Relaxed structures from a DFT study of these cases:
- an O vacancy with added S near the interface of amorphous Al2O3 on amorphous In3GaZn2O8
- an O vacancy near the interface of amorphous Al2O3 on amorphous In3GaZn2O8

They can include metastable forms and reference structures, such as a clean host or a free molecule. Learned potentials proposed many of the starting structures, and made any amorphous part.

A periodic cell (Al52Ga10In30O157SZn20, charge +4, net moment 2 μB), relaxed in r2SCAN:
270
Lattice="11 0 0 0 11 0 0 0 26.1985" pbc="T T T"
In 8.189 3.549 0.227
O 0.369 10.136 0.225
O 7.546 9.447 0.276
In 2.56 3.768 0.609
O 5.561 7.139 0.596
Zn 6.842 0.154 0.831
Zn 3.541 0.369 0.782
Ga 5.726 5.269 1.042
O 5.983 3.176 1.116
O 9.322 5.022 1.14
In 3.507 7.479 1.115
In 9.422 9.183 1.111
O 1.363 7.787 1.21
O 3.859 5.221 1.423
In 0.167 6.074 1.484
Zn 0.13 2.489 1.595
O 3.282 9.702 1.742
O 9.227 2.565 1.76
O 3.292 2.074 1.918
Zn 1.346 9.762 1.962
O 1.076 4.025 2.328
O 9.447 7.493 2.4
O 5.817 0.125 2.477
O 8.862 10.699 2.511
O 0.846 0.869 2.576
O 6.542 5.619 2.745
In 5.328 2.158 2.781
Zn 8.457 5.758 2.751
O 4.005 7.266 3.184
Zn 4.084 5.171 3.406
Ga 10.332 0.16 3.529
Ga 2.336 1.603 3.479
Zn 8.856 2.813 3.625
O 0.197 9.485 3.611
In 4.31 9.51 3.552
O 0.574 6.552 3.657
O 7.168 2.004 3.925
O 9.444 4.572 4.061
Ga 10.178 7.762 4.122
In 7.257 10.743 4.138
O 4.686 3.526 4.223
O 6.161 8.96 4.239
O 3.501 0.392 4.276
Zn 2.344 7.147 4.258
In 0.639 4.47 4.363
In 6.352 6.903 4.529
O 10.052 1.577 4.629
O 2.647 5.325 4.849
O 1.764 2.606 4.927
O 8.507 7.161 5
O 2.956 8.745 5.187
Zn 1.186 9.509 5.316
O 8.835 10.219 5.541
In 6.309 2.887 5.625
O 6.827 4.999 5.678
O 10.821 8.153 5.906
Zn 4.262 0.514 6.024
O 6.304 0.541 5.963
In 8.927 5.065 6.076
In 3.145 3.895 6.167
O 5.172 6.96 6.291
O 0.077 4.843 6.373
In 9.161 1.079 6.474
Zn 1.185 1.582 6.522
O 4.495 2.38 6.62
O 8.159 2.982 6.755
In 8.826 8.451 6.789
O 1.306 10.656 6.812
Zn 0.365 6.602 7.052
In 3.846 8.272 7.073
Zn 5.857 5.488 7.303
O 4.278 10.329 7.63
O 10.668 1.733 7.669
O 9.326 6.505 7.658
O 2.1 2.886 7.766
O 1.757 7.795 7.852
O 7.136 8.814 7.97
In 6.389 10.807 7.959
O 4.175 4.71 8.093
Ga 0.899 9.5 8.146
O 8.294 0.595 8.363
In 4.001 2.556 8.668
In 7.776 2.801 8.838
O 10.139 9.264 8.78
O 5.923 1.721 8.941
O 6.832 4.834 8.93
In 0.397 3.027 9.071
Zn 8.644 5.634 9.241
O 4.286 8 9.202
O 9.495 3.89 9.677
Zn 2.324 7.526 9.779
In 6.51 8.153 9.82
O 1.744 9.725 9.796
In 3.855 10.111 9.797
In 4.833 5.242 10.014
In 9.312 0.089 10.07
O 3.197 1.141 10.051
Ga 10.111 8.115 10.292
O 5.961 10.167 10.268
O 8.482 7.231 10.407
O 10.796 1.455 10.527
O 1.828 3.679 10.538
O 0.508 6.961 10.479
Zn 1.376 0.389 10.725
O 4.647 3.27 10.752
Zn 6.023 1.683 10.921
O 7.982 1.691 10.852
O 3.15 6.227 11.104
O 5.984 6.576 11.117
Ga 3.014 2.525 11.458
O 9.863 9.551 11.514
In 1.276 5.392 11.638
In 9.35 2.937 11.755
O 3.625 9.404 11.919
Zn 7.823 6.404 12.134
Zn 5.465 10.252 12.326
O 2.049 1.232 12.377
O 10.791 4.204 12.444
In 4.451 7.362 12.398
O 5.317 1.12 12.62
O 7.897 4.494 12.564
O 6.114 8.566 12.829
S 5.121 4.185 13.025
O 3.545 3.673 13.062
Ga 9.912 8.914 13.279
O 10.005 1.613 13.451
O 8.628 7.577 13.492
O 0.624 8.273 13.608
In 2.444 9.453 13.628
Ga 0.826 1.397 13.709
O 3.272 7.463 14.05
O 1.247 5.521 14.055
Ga 6.043 1.518 14.232
Al 0.033 4.212 14.17
Al 7.893 4.212 14.29
O 7.581 2.491 14.561
Zn 3.015 4.684 14.588
In 7.126 8.663 14.596
O 1.245 10.871 14.605
O 1.081 2.919 14.73
O 9.388 9.899 14.812
O 6.503 10.711 14.779
O 9.523 4.639 14.947
Al 0.872 7.061 14.889
In 9.109 1.076 15.301
O 7.222 5.564 15.282
O 10.294 7.237 15.739
O 3.08 9.387 15.689
O 4.013 5.768 15.918
Al 8.903 6.123 15.946
Al 3.635 7.639 15.9
O 5.632 7.671 15.912
O 5.235 1.599 15.957
O 1.902 6.899 16.284
Al 9.829 8.907 16.273
Al 1.839 10.503 16.307
O 2.942 3.591 16.382
Al 5.745 5.831 16.358
Al 6.171 0.134 16.493
Al 1.216 2.67 16.582
O 8.143 8.237 16.56
O 10.38 2.155 16.657
O 7.894 0.377 16.907
O 2.035 1.146 16.875
Al 2.262 5.243 16.89
Al 4.502 2.888 16.978
O 0.601 4.37 17.043
O 0.29 9.699 16.954
O 5.732 4.164 17.167
O 5.508 9.793 17.382
Al 9.794 3.648 17.469
O 8.861 5.192 17.454
Al 6.551 8.216 17.482
O 8.057 2.906 17.864
O 6.596 6.382 17.947
O 3.845 7.743 17.882
Al 7.258 4.479 18.094
O 2.595 10.246 18.192
Al 7.929 1.272 18.439
Al 4.096 9.396 18.372
O 4.168 2.037 18.459
O 2.509 5.33 18.59
Al 2.508 1.123 18.733
Al 0.822 9.624 18.703
O 1.402 2.61 18.785
Al 2.716 7.005 19.036
O 6.427 0.611 19.131
Al 1.082 4.39 19.242
O 1.32 8.017 19.215
O 6.839 8.545 19.222
O 10.188 3.529 19.259
O 10.145 9.112 19.309
O 9.332 0.918 19.437
O 10.998 5.772 19.525
O 0.808 0.242 19.551
Al 10.881 1.874 19.579
Al 7.2 6.817 19.708
O 7.498 4.766 19.861
Al 5.034 1.542 19.966
Al 10.648 7.465 19.979
Al 9.402 5.075 20.079
O 8.898 6.844 20.109
O 4.528 9.362 20.149
Al 6.364 9.971 20.312
Al 9.461 10.365 20.301
O 3.339 0.867 20.407
O 3.433 6.805 20.614
O 5.901 2.841 20.938
O 5.913 6.397 20.867
O 1.819 4.324 20.963
O 7.949 10.227 21.091
O 0.439 1.927 21.297
Al 6.095 4.649 21.307
O 5.556 0.363 21.396
Al 4.824 7.761 21.353
Al 0.943 0.211 21.485
Al 3.763 10.457 21.514
O 2.042 9.834 21.557
Al 2.948 5.506 21.69
O 0.154 7.431 21.683
O 9.775 4.675 21.768
O 10.401 10.427 21.762
O 6.18 8.773 21.957
Al 1.372 3.093 22.149
O 4.361 4.554 22.201
Al 6.438 1.696 22.263
Al 1.7 8.175 22.431
Al 0.162 5.776 22.617
O 3.628 8.356 22.602
O 8.126 2.15 22.715
Al 7.574 9.507 22.662
O 7.151 4.786 22.811
Al 8.706 3.881 22.926
O 1.94 6.344 22.854
O 2.778 2.391 22.992
O 3.949 10.913 23.326
O 0.696 4.077 23.372
O 0.984 0.437 23.46
Al 4.138 3.387 23.514
O 9.007 8.875 23.481
Al 10.471 10.001 23.457
O 7.024 10.976 23.638
O 5.574 2.345 23.695
Al 2.623 0.872 23.905
O 0.752 8.82 23.904
O 10.135 5.966 24.037
O 5.02 6.455 23.98
Al 8.337 1.19 24.243
Al 6.555 5.763 24.193
Al 4.115 7.887 24.221
Al 5.366 10.741 24.369
Al 9.309 7.4 24.486
O 9.792 0.28 24.596
O 9.264 3.539 24.584
O 7.588 7.087 24.829
O 5.37 9.053 24.832
Al 10.962 4.101 24.951
O 4.001 3.381 25.292
Al 0.47 0.708 25.369
O 2.807 8.04 25.372
O 2.294 0.77 25.59
Al 5.62 2.514 25.602
O 6.557 4.651 25.57
O 7.435 1.72 25.679
Al 1.018 8.444 25.666
O 5.144 0.714 25.848
O 0.318 2.446 25.844
Al 6.556 8.174 25.818
O 10.249 7.837 25.906
O 1.035 5.03 26.031

A periodic cell (Al52Ga10In30O157SZn20, charge +3, net moment 1 μB), relaxed in r2SCAN:
270
Lattice="11 0 0 0 11 0 0 0 26.1985" pbc="T T T"
O 0.334 10.074 0.229
O 7.542 9.479 0.268
In 8.242 3.517 0.416
In 2.553 3.748 0.641
O 5.546 7.153 0.622
Zn 6.93 0.238 0.82
Zn 3.607 0.338 0.782
O 9.229 5.18 1.024
Ga 5.73 5.268 1.048
In 3.479 7.45 1.113
In 9.404 9.13 1.082
O 5.99 3.202 1.17
O 1.333 7.742 1.19
O 3.854 5.214 1.428
In 0.082 6.056 1.414
Zn 0.05 2.458 1.627
O 9.189 2.236 1.73
O 3.278 9.672 1.742
O 3.301 2.045 1.923
Zn 1.345 9.724 1.96
O 1.053 3.986 2.3
O 9.431 7.509 2.414
O 5.837 0.111 2.452
O 0.859 0.809 2.557
O 8.842 10.536 2.585
Zn 8.444 5.752 2.703
In 5.328 2.13 2.794
O 6.515 5.625 2.774
O 3.978 7.254 3.185
Zn 4.105 5.173 3.41
Ga 10.323 0.136 3.48
Ga 2.327 1.555 3.459
Zn 8.87 2.75 3.535
In 4.301 9.477 3.55
O 0.554 6.531 3.642
O 0.221 9.463 3.625
O 7.164 1.98 3.943
O 9.428 4.526 4.02
Ga 10.183 7.764 4.111
In 7.259 10.709 4.129
O 4.676 3.514 4.24
Zn 2.313 7.129 4.242
O 3.505 0.364 4.278
In 0.623 4.456 4.324
O 6.139 8.943 4.273
In 6.363 6.891 4.548
O 10.061 1.522 4.628
O 2.636 5.307 4.839
O 1.755 2.575 4.899
O 8.512 7.133 5.009
O 2.951 8.711 5.199
Zn 1.191 9.506 5.318
In 6.318 2.868 5.626
O 8.797 10.187 5.591
O 6.82 4.979 5.694
O 10.825 8.14 5.912
Zn 4.271 0.491 6.022
O 6.304 0.524 5.973
In 8.928 5.045 6.035
In 3.151 3.839 6.106
O 0.067 4.819 6.348
O 5.196 6.955 6.326
In 9.145 1.06 6.459
Zn 1.164 1.558 6.489
O 4.504 2.357 6.633
O 8.163 2.969 6.765
In 8.825 8.422 6.786
O 1.344 10.637 6.824
Zn 0.366 6.577 7.026
In 3.84 8.249 7.077
Zn 5.85 5.456 7.315
O 4.285 10.303 7.634
O 10.666 1.682 7.664
O 2.092 2.872 7.735
O 9.329 6.48 7.655
O 1.756 7.771 7.861
O 7.148 8.808 7.984
In 6.392 10.8 7.962
O 4.166 4.702 8.11
Ga 0.902 9.482 8.145
O 8.286 0.598 8.373
In 3.984 2.562 8.669
In 7.771 2.787 8.839
O 10.143 9.263 8.791
O 5.906 1.718 8.963
In 0.388 3.011 9.033
O 6.829 4.815 8.952
Zn 8.645 5.614 9.229
O 4.282 7.989 9.239
O 9.504 3.877 9.678
Zn 2.32 7.518 9.78
In 6.526 8.136 9.812
O 1.751 9.71 9.801
In 3.857 10.125 9.781
O 3.183 1.143 10.047
In 4.823 5.23 10.024
In 9.311 0.086 10.066
Ga 10.103 8.115 10.294
O 5.954 10.144 10.266
O 8.486 7.213 10.412
O 10.796 1.449 10.515
O 1.819 3.68 10.505
O 0.502 6.968 10.485
Zn 1.377 0.389 10.712
O 4.615 3.278 10.78
O 7.973 1.689 10.86
Zn 6.014 1.76 10.944
O 3.141 6.229 11.14
O 6 6.552 11.122
Ga 2.991 2.542 11.467
O 9.861 9.548 11.52
In 1.233 5.374 11.601
In 9.36 2.91 11.76
O 3.625 9.448 11.944
Zn 7.845 6.394 12.146
In 4.491 7.473 12.286
Zn 5.513 10.305 12.307
O 2.042 1.234 12.37
O 10.815 4.149 12.458
O 5.322 1.151 12.637
O 7.911 4.486 12.562
O 6.166 8.617 12.796
O 3.435 3.773 13.113
S 5.026 4.155 13.187
Ga 9.902 8.938 13.29
O 9.989 1.544 13.419
O 8.636 7.581 13.506
In 2.429 9.459 13.628
Ga 0.815 1.399 13.702
O 0.619 8.302 13.658
O 1.173 5.618 13.999
O 3.401 7.399 14.021
Al 0.076 4.226 14.185
Zn 3.152 5.434 14.24
Ga 6.034 1.534 14.263
Al 7.915 4.213 14.285
O 7.587 2.502 14.563
In 7.121 8.681 14.606
O 1.258 10.882 14.606
O 1.057 2.899 14.723
O 9.384 9.909 14.82
O 6.494 10.72 14.799
O 9.542 4.654 14.936
Al 0.771 7.084 14.943
In 9.119 1.086 15.303
O 7.232 5.562 15.283
O 3.063 9.359 15.655
O 10.238 7.263 15.807
O 5.633 7.675 15.917
O 5.255 1.601 15.987
O 4.027 5.775 15.976
Al 8.902 6.09 15.957
Al 3.662 7.657 15.96
O 1.923 6.872 16.221
Al 9.787 8.953 16.316
Al 1.84 10.502 16.31
O 2.951 3.544 16.433
Al 5.765 5.828 16.38
Al 6.186 0.141 16.527
O 10.396 2.137 16.649
Al 1.267 2.677 16.551
O 8.104 8.324 16.582
Al 2.333 5.183 16.822
O 7.919 0.365 16.912
O 2.035 1.134 16.886
Al 4.496 2.892 16.989
O 0.604 4.368 16.986
O 0.29 9.704 16.951
O 5.747 4.163 17.177
Al 9.827 3.636 17.448
O 5.489 9.796 17.389
O 8.865 5.173 17.459
Al 6.54 8.232 17.498
O 8.073 2.894 17.853
O 6.606 6.396 17.944
O 3.835 7.76 17.889
Al 7.267 4.452 18.106
O 2.598 10.242 18.183
Al 7.949 1.268 18.443
Al 4.096 9.407 18.406
O 4.192 2.029 18.475
O 2.509 5.335 18.545
Al 2.523 1.14 18.739
Al 0.827 9.638 18.705
O 1.418 2.619 18.796
Al 2.703 6.993 19.03
O 6.439 0.614 19.111
O 10.207 3.53 19.228
Al 1.102 4.398 19.226
O 1.319 8.025 19.199
O 6.82 8.544 19.239
O 10.143 9.124 19.294
O 9.349 0.922 19.441
O 0.012 5.783 19.479
O 0.821 0.246 19.556
Al 10.898 1.881 19.583
Al 7.197 6.811 19.714
O 7.501 4.776 19.857
Al 5.058 1.561 19.99
Al 9.415 5.073 20.025
Al 10.646 7.469 19.954
O 8.905 6.843 20.067
O 4.524 9.369 20.165
Al 6.366 9.981 20.325
Al 9.47 10.37 20.306
O 3.341 0.884 20.417
O 3.419 6.808 20.614
O 5.91 6.401 20.877
O 5.917 2.851 20.969
O 1.82 4.337 20.966
O 7.955 10.236 21.085
O 0.449 1.929 21.3
Al 6.108 4.651 21.346
O 5.572 0.383 21.378
Al 4.822 7.77 21.363
Al 0.954 0.214 21.504
Al 3.777 10.487 21.517
O 2.058 9.837 21.555
O 9.829 4.654 21.682
Al 2.934 5.522 21.711
O 0.138 7.446 21.662
O 10.409 10.427 21.765
O 6.172 8.801 21.971
Al 1.36 3.109 22.153
O 4.352 4.579 22.226
Al 6.501 1.69 22.32
Al 1.685 8.182 22.427
Al 0.102 5.779 22.586
O 3.614 8.33 22.613
O 8.161 2.294 22.705
Al 7.548 9.59 22.685
O 7.167 4.864 22.838
O 1.88 6.338 22.86
O 2.756 2.421 23.032
Al 8.791 4.084 23.002
O 3.977 10.938 23.312
O 1.008 0.44 23.45
O 0.634 4.074 23.378
Al 4.134 3.404 23.537
O 8.964 8.911 23.503
Al 10.433 10.013 23.464
O 7.014 0.095 23.582
O 5.577 2.391 23.701
O 9.812 5.892 23.828
Al 2.642 0.87 23.91
O 0.729 8.829 23.891
O 4.986 6.46 24.042
Al 6.525 5.771 24.243
Al 4.115 7.92 24.238
Al 8.526 1.506 24.284
Al 5.399 10.809 24.375
Al 9.221 7.386 24.455
O 9.821 0.333 24.597
O 9.319 3.357 24.626
O 5.36 9.105 24.84
O 7.524 7.118 24.866
Al 0.036 3.88 24.998
O 3.995 3.393 25.317
Al 0.515 0.623 25.39
O 2.789 8.042 25.37
O 2.33 0.619 25.583
Al 5.673 2.593 25.606
O 6.557 4.602 25.578
Al 1 8.414 25.648
O 7.441 1.784 25.676
O 10.247 7.766 25.836
Al 6.522 8.215 25.847
O 5.173 0.77 25.856
O 0.457 2.355 25.879
O 0.999 4.976 25.997

A periodic cell (Al52Ga10In30O157SZn20, charge +1, net moment 1 μB), relaxed in r2SCAN:
270
Lattice="11 0 0 0 11 0 0 0 26.1985" pbc="T T T"
O 0.332 10.075 0.218
O 7.542 9.486 0.256
In 8.221 3.531 0.425
O 5.527 7.161 0.601
In 2.55 3.75 0.652
Zn 3.605 0.345 0.79
Zn 6.95 0.253 0.826
O 9.224 5.194 1.005
Ga 5.723 5.279 1.049
In 3.461 7.458 1.113
In 9.399 9.121 1.091
O 5.979 3.205 1.159
O 1.314 7.741 1.173
O 3.848 5.223 1.419
In 0.089 6.037 1.438
Zn 0.039 2.44 1.64
O 9.174 2.248 1.723
O 3.274 9.674 1.736
O 3.293 2.049 1.917
Zn 1.341 9.727 1.965
O 1.037 3.989 2.286
O 5.843 0.127 2.43
O 9.44 7.504 2.417
O 0.858 0.803 2.559
O 8.849 10.541 2.569
Zn 8.453 5.747 2.711
In 5.329 2.136 2.802
O 6.522 5.641 2.752
O 3.946 7.26 3.171
Zn 4.118 5.195 3.417
Ga 10.323 0.113 3.505
Ga 2.332 1.552 3.467
Zn 8.868 2.749 3.545
O 0.563 6.522 3.631
O 0.234 9.453 3.632
In 4.289 9.463 3.564
O 7.163 1.982 3.944
O 9.437 4.527 4.015
Ga 10.19 7.751 4.125
In 7.258 10.708 4.133
O 4.702 3.538 4.219
O 6.158 8.926 4.197
O 3.528 0.369 4.265
In 0.638 4.445 4.332
Zn 2.311 7.133 4.285
O 10.062 1.526 4.612
In 6.398 6.892 4.57
O 2.643 5.305 4.828
O 1.773 2.586 4.893
O 8.533 7.136 5.018
O 2.963 8.719 5.214
Zn 1.194 9.496 5.352
In 6.318 2.873 5.636
O 8.832 10.175 5.562
O 6.835 4.993 5.691
O 10.847 8.12 5.91
Zn 4.276 0.482 6.035
O 6.309 0.491 5.958
In 8.945 5.029 6.051
In 3.16 3.895 6.164
O 0.09 4.825 6.34
O 5.192 6.971 6.315
In 9.158 1.053 6.457
Zn 1.2 1.565 6.496
O 4.496 2.358 6.597
O 8.169 2.965 6.746
In 8.858 8.428 6.826
O 1.329 10.64 6.849
Zn 0.383 6.574 7.061
In 3.868 8.268 7.125
Zn 5.866 5.487 7.326
O 10.673 1.754 7.609
O 4.283 10.312 7.646
O 2.108 2.873 7.731
O 9.358 6.468 7.657
O 1.788 7.765 7.871
O 7.163 8.774 8.01
In 6.41 10.771 7.965
O 4.187 4.712 8.085
Ga 0.945 9.482 8.193
O 8.322 0.577 8.358
In 3.993 2.525 8.658
In 7.783 2.779 8.838
O 10.175 9.234 8.794
O 5.936 1.699 8.882
O 6.86 4.802 8.929
In 0.394 3.01 9.037
Zn 8.651 5.625 9.238
O 4.31 8.045 9.308
O 9.512 3.885 9.684
Zn 2.36 7.505 9.798
In 6.566 8.21 9.921
O 1.782 9.674 9.854
In 3.908 10.143 9.87
O 3.147 1.113 10.032
In 9.27 0.069 10.11
In 4.893 5.148 10.052
Ga 10.156 8.104 10.313
O 6.014 10.252 10.251
O 8.527 7.221 10.421
O 10.779 1.438 10.496
O 1.815 3.655 10.486
O 0.547 6.946 10.509
O 4.614 3.186 10.647
Zn 1.362 0.384 10.708
Zn 6.001 1.563 10.874
O 7.973 1.699 10.851
O 3.189 6.207 11.147
O 6.034 6.511 11.118
Ga 3.021 2.541 11.466
O 9.904 9.532 11.549
In 1.297 5.334 11.606
In 9.373 2.933 11.741
O 3.713 9.501 12.043
Zn 7.866 6.386 12.116
In 4.509 7.486 12.255
O 2.028 1.218 12.365
O 10.858 4.14 12.485
O 8.018 4.511 12.585
O 5.333 1.202 12.656
O 6.264 8.559 12.666
Zn 5.558 10.336 12.736
O 3.35 3.711 13.025
S 4.989 4.155 13.274
Ga 9.926 8.923 13.309
O 9.974 1.542 13.409
O 8.704 7.519 13.531
In 2.426 9.466 13.636
Ga 0.808 1.402 13.691
O 0.644 8.289 13.695
O 3.45 7.398 14.042
Ga 5.819 2.14 14.142
O 1.236 5.596 14.079
Al 0.104 4.241 14.204
Zn 3.253 5.404 14.245
Al 7.995 4.284 14.301
O 7.572 2.594 14.588
In 7.131 8.522 14.56
O 1.242 10.886 14.617
O 6.38 10.467 14.658
O 1.024 2.879 14.758
O 9.391 9.899 14.837
O 9.593 4.689 15.01
Al 0.807 7.071 14.972
In 9.07 1.103 15.253
O 7.26 5.599 15.31
O 3.061 9.368 15.677
O 10.287 7.262 15.85
O 5.203 1.611 15.857
O 5.637 7.657 15.927
Al 8.906 6.152 16.031
Al 3.66 7.66 15.968
O 4.013 5.79 16.054
Al 6.103 0.09 16.261
O 1.93 6.9 16.279
Al 9.804 8.943 16.312
Al 1.824 10.505 16.305
O 2.941 3.537 16.446
Al 5.759 5.813 16.385
Al 1.251 2.669 16.564
O 8.142 8.22 16.598
O 10.366 2.121 16.657
O 7.795 0.388 16.797
Al 2.36 5.192 16.828
O 2.03 1.129 16.897
Al 4.489 2.865 16.96
O 0.289 9.712 16.969
O 0.611 4.352 17.065
O 5.745 4.135 17.163
Al 9.799 3.62 17.443
O 5.496 9.837 17.353
O 8.854 5.169 17.504
Al 6.536 8.243 17.479
O 8.049 2.877 17.853
O 3.856 7.786 17.905
O 6.583 6.382 17.957
Al 7.249 4.436 18.112
O 2.597 10.248 18.207
Al 7.899 1.225 18.37
O 4.213 1.989 18.448
Al 4.117 9.439 18.389
O 2.515 5.341 18.558
Al 2.523 1.134 18.737
Al 0.827 9.633 18.711
O 1.411 2.599 18.811
Al 2.708 7.007 19.017
O 6.456 0.593 19.174
O 10.184 3.514 19.227
Al 1.077 4.397 19.17
O 1.312 8.02 19.205
O 6.81 8.555 19.222
O 10.134 9.113 19.293
O 9.326 0.887 19.366
O 10.99 5.78 19.467
O 0.799 0.235 19.567
Al 10.873 1.867 19.565
Al 7.178 6.816 19.699
O 7.478 4.762 19.865
Al 10.632 7.461 19.945
Al 5.064 1.551 19.987
Al 9.396 5.066 20.004
O 8.884 6.838 20.061
O 4.524 9.386 20.161
Al 6.364 9.999 20.316
Al 9.458 10.369 20.29
O 3.334 0.898 20.418
O 3.409 6.821 20.612
O 1.791 4.343 20.95
O 5.897 6.407 20.871
O 5.9 2.851 20.969
O 7.952 10.232 21.089
O 0.417 1.927 21.294
Al 6.1 4.653 21.335
O 5.551 0.384 21.401
Al 4.812 7.779 21.358
Al 0.938 0.216 21.497
O 2.049 9.842 21.549
Al 3.77 10.497 21.515
O 9.813 4.657 21.667
Al 2.914 5.521 21.687
O 0.123 7.447 21.654
O 10.393 10.43 21.757
O 6.165 8.799 21.971
Al 1.333 3.115 22.134
O 4.333 4.581 22.21
Al 6.49 1.694 22.322
Al 1.674 8.185 22.417
Al 0.086 5.78 22.569
O 3.603 8.34 22.609
O 8.149 2.305 22.704
Al 7.534 9.596 22.685
O 7.152 4.872 22.833
O 1.866 6.337 22.846
O 2.733 2.43 23.021
Al 8.784 4.107 23.001
O 3.956 10.943 23.316
O 0.997 0.441 23.444
O 0.611 4.074 23.371
Al 4.117 3.411 23.526
O 8.953 8.918 23.496
Al 10.421 10.02 23.458
O 6.998 0.1 23.579
O 5.562 2.402 23.695
O 9.783 5.899 23.802
Al 2.626 0.881 23.908
O 0.717 8.831 23.88
O 4.969 6.465 24.02
Al 6.507 5.779 24.237
Al 4.105 7.927 24.234
Al 8.529 1.533 24.285
Al 9.204 7.393 24.446
Al 5.385 10.818 24.372
O 9.811 0.342 24.589
O 9.309 3.367 24.621
O 5.349 9.112 24.832
O 7.506 7.129 24.853
Al 0.031 3.873 25.001
O 3.978 3.399 25.305
Al 0.506 0.621 25.393
O 2.776 8.046 25.36
O 2.322 0.632 25.582
Al 5.658 2.598 25.602
O 6.544 4.614 25.57
Al 0.984 8.415 25.642
O 7.433 1.795 25.667
O 5.16 0.781 25.845
O 10.23 7.779 25.818
Al 6.512 8.228 25.845
O 0.433 2.349 25.879
O 0.995 4.974 25.988
